Relaxed surfaces of Mg2CdZn2Se5 (I-4m2)

Miller indices refer to the conventional cell with roughly a = 4.1 Å, c = 29.4 Å. A slab's termination, or an adsorbate's site, needn't be the most stable one. Unless it was free, the lattice is the bulk crystal's, which may come from another functional.

A (1 1 10) slab (5 Cd, 10 Mg, 25 Se and 10 Zn atoms), relaxed in r2SCAN+rVV10:
50
Lattice="5.8246 0 0 0 20.7121 0 0 0 22.8836" pbc="T T F"
Se 1.572 0.121 7.026
Se 1.519 8.398 7.133
Se 1.442 12.683 7.101
Se 1.355 16.9 7.208
Se 1.303 4.488 7.267
Mg 2.658 10.568 7.611
Mg 2.619 14.799 7.68
Cd 2.613 2.344 7.786
Zn 2.598 18.836 7.807
Zn 2.581 6.404 7.862
Cd 0.161 0.245 9.236
Mg 0.11 8.476 9.252
Se 4.493 10.595 9.332
Mg 0.116 12.705 9.273
Zn 0.116 16.781 9.297
Se 4.49 18.783 9.278
Zn 0.118 4.398 9.389
Se 4.452 6.382 9.372
Se 4.465 14.8 9.389
Se 4.498 2.407 9.547
Se 1.523 16.723 11.349
Se 1.539 4.344 11.443
Se 1.503 8.546 11.442
Mg 3.003 10.632 11.412
Se 1.539 12.748 11.441
Zn 3.008 14.749 11.38
Cd 3.012 18.902 11.442
Se 1.523 0.369 11.534
Zn 3.008 2.343 11.504
Mg 3.003 6.459 11.472
Se 4.498 14.685 13.337
Se 4.465 2.291 13.494
Se 4.452 10.709 13.512
Zn 0.118 12.693 13.494
Zn 0.116 0.311 13.586
Mg 0.116 4.386 13.61
Se 4.493 6.497 13.552
Mg 0.11 8.615 13.632
Cd 0.161 16.846 13.647
Se 4.49 19.021 13.605
Zn 2.581 10.687 15.022
Cd 2.613 14.748 15.097
Zn 2.598 18.968 15.077
Mg 2.619 2.292 15.203
Mg 2.658 6.523 15.272
Se 1.303 12.604 15.617
Se 1.355 0.192 15.675
Se 1.442 4.408 15.782
Se 1.519 8.693 15.75
Se 1.572 16.97 15.858

A (100) slab (5 Cd, 10 Mg, 25 Se and 10 Zn atoms), relaxed in r2SCAN+rVV10:
50
Lattice="4.1186 0 0 0 29.4586 0 0 0 22.6173" pbc="T T F"
Se 2.059 13.088 6.94
Se 2.059 7.401 7.008
Se 2.059 19.02 7.033
Se 2.059 1.709 7.08
Se 2.059 25.164 7.072
Mg 0 6.13 7.533
Mg 0 23.905 7.616
Cd 0 0.327 7.697
Zn 0 12.066 7.658
Zn 0 17.974 7.688
Mg 2.059 8.775 9.14
Cd 2.059 14.554 9.114
Zn 2.059 2.893 9.202
Mg 2.059 20.436 9.159
Se 0 21.966 9.226
Zn 2.059 26.348 9.189
Se 0 27.722 9.245
Se 0 4.277 9.254
Se 0 10.301 9.279
Se 0 16.201 9.294
Se 2.059 1.563 11.309
Mg 0 5.803 11.309
Se 2.059 7.34 11.309
Zn 0 11.675 11.309
Se 2.059 13.047 11.309
Zn 0 17.59 11.309
Se 2.059 18.991 11.309
Mg 0 23.464 11.309
Se 2.059 25.011 11.309
Cd 0 29.366 11.309
Se 0 10.301 13.338
Se 0 16.201 13.323
Zn 2.059 2.893 13.415
Se 0 4.277 13.363
Se 0 21.966 13.391
Zn 2.059 26.348 13.428
Se 0 27.722 13.373
Mg 2.059 8.775 13.477
Cd 2.059 14.554 13.503
Mg 2.059 20.436 13.458
Cd 0 0.327 14.921
Zn 0 17.974 14.929
Zn 0 12.066 14.96
Mg 0 23.905 15.002
Mg 0 6.13 15.084
Se 2.059 1.709 15.537
Se 2.059 25.164 15.545
Se 2.059 7.401 15.609
Se 2.059 19.02 15.585
Se 2.059 13.088 15.677

A (001) slab (2 Cd, 4 Mg, 10 Se and 4 Zn atoms), relaxed in r2SCAN+rVV10 with the first 10 atoms held:
20
Lattice="5.8246 0 0 0 5.8246 0 0 0 29.1093" pbc="T T F"
Se 4.368 1.456 11.578
Se 1.456 4.368 11.578
Mg 0 0 13.092
Mg 2.912 2.912 13.092
Se 1.456 1.456 14.605
Se 4.368 4.368 14.605
Zn 2.912 0 15.966
Zn 0 2.912 15.966
Se 4.368 1.456 17.314
Se 1.456 4.368 17.314
Zn 0 0 8.385
Se 1.586 1.586 8.496
Se 4.239 4.239 8.496
Mg 2.912 0 10.053
Mg 0 2.912 10.053
Cd 0 0 18.955
Cd 2.912 2.912 18.955
Se 1.591 1.322 20.637
Se 4.234 4.503 20.637
Zn 0 2.912 20.714

A (118) slab (10 Cd, 20 Mg, 50 Se and 20 Zn atoms), relaxed in r2SCAN+rVV10 with the first 38 atoms held:
100
Lattice="11.6493 0 0 2.9123 18.7792 0 0 0 25.8013" pbc="T T F"
Cd 2.912 4.326 10.819
Cd 8.737 4.326 10.819
Se 1.456 2.146 10.951
Se 7.281 2.146 10.951
Zn 2.912 0.185 11.257
Zn 8.737 0.185 11.257
Se 4.368 16.994 11.555
Se 10.193 16.994 11.555
Mg 5.825 14.904 11.759
Mg 11.649 14.904 11.759
Se 4.368 12.813 11.961
Se 10.193 12.813 11.961
Mg 5.825 10.722 12.164
Mg 11.649 10.722 12.164
Se 4.368 8.632 12.368
Se 10.193 8.632 12.368
Zn 5.825 6.661 12.666
Zn 11.649 6.661 12.666
Se 4.368 4.701 12.972
Se 10.193 4.701 12.972
Cd 5.825 2.52 13.103
Cd 11.649 2.52 13.103
Se 4.368 0.339 13.235
Se 10.193 0.339 13.235
Zn 2.912 17.158 13.541
Zn 8.737 17.158 13.541
Se 7.281 15.187 13.839
Se 13.105 15.187 13.839
Mg 2.912 13.097 14.043
Mg 8.737 13.097 14.043
Se 7.281 11.006 14.246
Se 13.105 11.006 14.246
Mg 2.912 8.915 14.448
Mg 8.737 8.915 14.448
Se 1.456 6.825 14.652
Se 7.281 6.825 14.652
Zn 2.912 4.855 14.95
Zn 8.737 4.855 14.95
Se 3.647 16.518 7.109
Se 10.359 16.401 7.207
Mg 12.761 17.048 7.363
Se 10.035 12.128 7.746
Se 4.275 12.268 7.703
Mg 5.151 14.614 7.914
Mg 11.232 14.245 8.072
Se 9.928 8.294 8.218
Se 4.134 8.366 8.207
Se 10.096 3.977 8.543
Se 4.299 3.978 8.589
Zn 5.371 10.369 8.608
Zn 11.175 10.269 8.655
Cd 11.222 6.234 9.007
Cd 5.377 6.263 8.995
Se 4.192 0.02 9.176
Se 10.094 0.072 9.222
Mg 8.827 16.9 9.312
Zn 11.269 2.16 9.438
Zn 5.342 2.045 9.495
Se 7.189 14.792 9.529
Mg 3.026 16.902 9.514
Se 13.132 14.72 9.697
Mg 2.907 12.569 9.821
Mg 8.63 12.635 9.82
Se 7.263 10.469 10.098
Se 13.094 10.456 10.089
Zn 2.945 8.492 10.319
Zn 8.743 8.485 10.326
Se 1.479 6.529 10.719
Se 7.295 6.526 10.719
Se 1.483 2.873 15.224
Se 7.3 2.874 15.238
Cd 3.013 0.72 15.502
Cd 8.817 0.716 15.498
Se 4.397 17.348 15.477
Se 10.218 17.326 15.466
Zn 11.573 15.308 15.867
Zn 5.833 15.371 15.883
Se 4.278 13.496 16.121
Se 10.089 13.304 16.229
Mg 11.164 7.065 16.31
Mg 5.453 6.811 16.377
Se 4.635 9.142 16.487
Mg 11.7 11.215 16.48
Zn 5.404 2.942 16.707
Zn 11.233 3.028 16.683
Se 9.909 9.245 16.68
Mg 7.108 10.192 16.664
Se 9.974 5.013 17.049
Se 4.097 4.896 17.094
Cd 8.355 17.558 17.226
Cd 14.137 17.622 17.184
Zn 2.303 13.77 17.537
Zn 8.028 13.462 17.601
Se 4.379 1.07 17.718
Se 10.196 1.15 17.687
Mg 4.331 11.431 17.697
Se 6.978 15.559 18.01
Se 12.685 15.678 18.005
Se 1.826 11.595 18.329
Se 6.817 11.667 18.607

A (112) slab (4 Cd, 8 Mg, 20 Se and 8 Zn atoms), relaxed in r2SCAN+rVV10 with the first 16 atoms held:
40
Lattice="5.8246 0 0 0 15.0145 0 0 0 27.5303" pbc="T T F"
Se 4.368 6.377 11.769
Cd 0 13.885 11.769
Zn 2.912 1.79 12.347
Se 1.456 9.347 12.356
Mg 0 4.609 12.904
Se 4.368 12.004 12.882
Se 1.456 0.186 13.514
Mg 2.912 7.581 13.491
Se 4.368 2.843 14.039
Zn 0 10.4 14.049
Se 1.456 5.813 14.626
Cd 2.912 13.32 14.626
Zn 0 1.225 15.204
Se 4.368 8.782 15.213
Se 1.456 11.439 15.739
Mg 2.912 4.045 15.761
Se 4.091 3.738 8.323
Se 1.552 7.041 8.845
Mg 0.199 5.047 8.912
Se 4.179 9.782 9.433
Zn 5.821 11.311 9.652
Zn 5.12 2.364 9.979
Mg 2.936 5.282 10.024
Se 1.674 12.779 9.994
Se 4.019 0.453 10.644
Mg 0.018 8.151 10.562
Se 1.302 3.417 11.027
Zn 2.895 10.981 11.176
Mg 5.81 6.994 16.36
Se 4.335 14.623 16.414
Se 1.25 2.445 16.906
Zn 2.888 9.798 16.91
Zn 2.378 0.502 17.512
Se 4.553 5.066 17.511
Cd 5.734 12.643 17.504
Se 1.274 8.378 18.127
Mg 2.925 6.656 18.209
Se 4.419 10.661 18.691
Cd 2.807 12.425 19.171
Se 1.22 14.279 19.246

A (101) slab (3 Cd, 6 Mg, 15 Se and 6 Zn atoms), relaxed in r2SCAN+rVV10 with the first 10 atoms held:
30
Lattice="4.1186 0 0 -2.0593 14.8726 0 0 0 25.9792" pbc="T T F"
Zn 2.059 2.093 11.269
Se 0 3.44 11.457
Mg 2.059 7.938 12.086
Se 0 9.436 12.296
Cd 2.059 13.732 12.896
Se 2.059 0.473 13.122
Mg 0 4.653 13.706
Se 2.059 6.153 13.916
Zn 0 10.499 14.524
Se 2.059 11.834 14.71
Se 0 4.209 7.221
Zn 2.059 3.118 7.685
Se 0 10.159 8.052
Mg 2.059 8.842 8.446
Se 2.059 1.064 8.951
Cd 2.059 14.436 9.313
Mg 0 5.234 9.605
Se 2.059 6.725 9.796
Zn 0 10.933 10.361
Se 2.059 12.305 10.623
Zn 2.059 1.428 15.487
Se 0 2.832 15.478
Mg 2.059 7.289 16.296
Se 0 8.807 16.275
Cd 2.059 13.253 17.091
Se 0 14.828 17.314
Mg 0 4.38 17.485
Zn 0 10.435 18.085
Se 2.059 5.585 18.158
Se 2.059 11.303 18.91
